Relaxed surfaces of S (R-3)

Miller indices refer to the conventional cell with roughly a = 10.8 Å, c = 4.3 Å. A slab's termination, or an adsorbate's site, needn't be the most stable one. Unless it was free, the lattice is the bulk crystal's, which may come from another functional.

A (31-42) slab (S48), relaxed in r2SCAN+rVV10:
48
Lattice="6.3461 0 0 -1.8331 13.47 0 0 0 26.96" pbc="T T F"
S -0.671 10.334 6.761
S 2.393 11.349 6.942
S 0.448 12.051 6.949
S 2.916 4.828 8.367
S -0.357 5.795 8.51
S 4.055 6.543 8.502
S 1.428 8.738 8.608
S -0.513 9.464 8.628
S 2.565 10.457 8.802
S -1.665 12.831 10.013
S 1.309 1.076 10.149
S 3.245 0.332 10.159
S 5.006 3.24 10.24
S 3.077 3.991 10.249
S -0.186 4.957 10.388
S 1.966 7.343 11.667
S 5.053 8.307 11.802
S 3.122 9.052 11.832
S 0.439 11.239 11.885
S -1.494 11.98 11.89
S 1.588 12.959 12.034
S 5.581 1.858 13.291
S 2.322 2.821 13.425
S 0.391 3.567 13.453
S 4.087 5.728 13.507
S 2.156 6.474 13.535
S 5.244 7.437 13.669
S 1.057 9.806 14.926
S 1.356 0.243 15.128
S 4.139 10.785 15.07
S 2.206 11.526 15.075
S 5.771 0.988 15.158
S 2.512 1.952 15.293
S 4.665 4.338 16.572
S 1.401 5.304 16.711
S -0.528 6.055 16.72
S 3.169 8.218 16.811
S 1.233 8.963 16.801
S 4.31 9.934 16.947
S 0.08 12.308 18.158
S 3.158 13.301 18.332
S 3.051 0.557 18.352
S 4.835 3.5 18.45
S 0.424 2.752 18.458
S 1.562 4.467 18.593
S 2.197 10.713 20.011
S 0.252 11.416 20.018
S 3.316 12.431 20.199
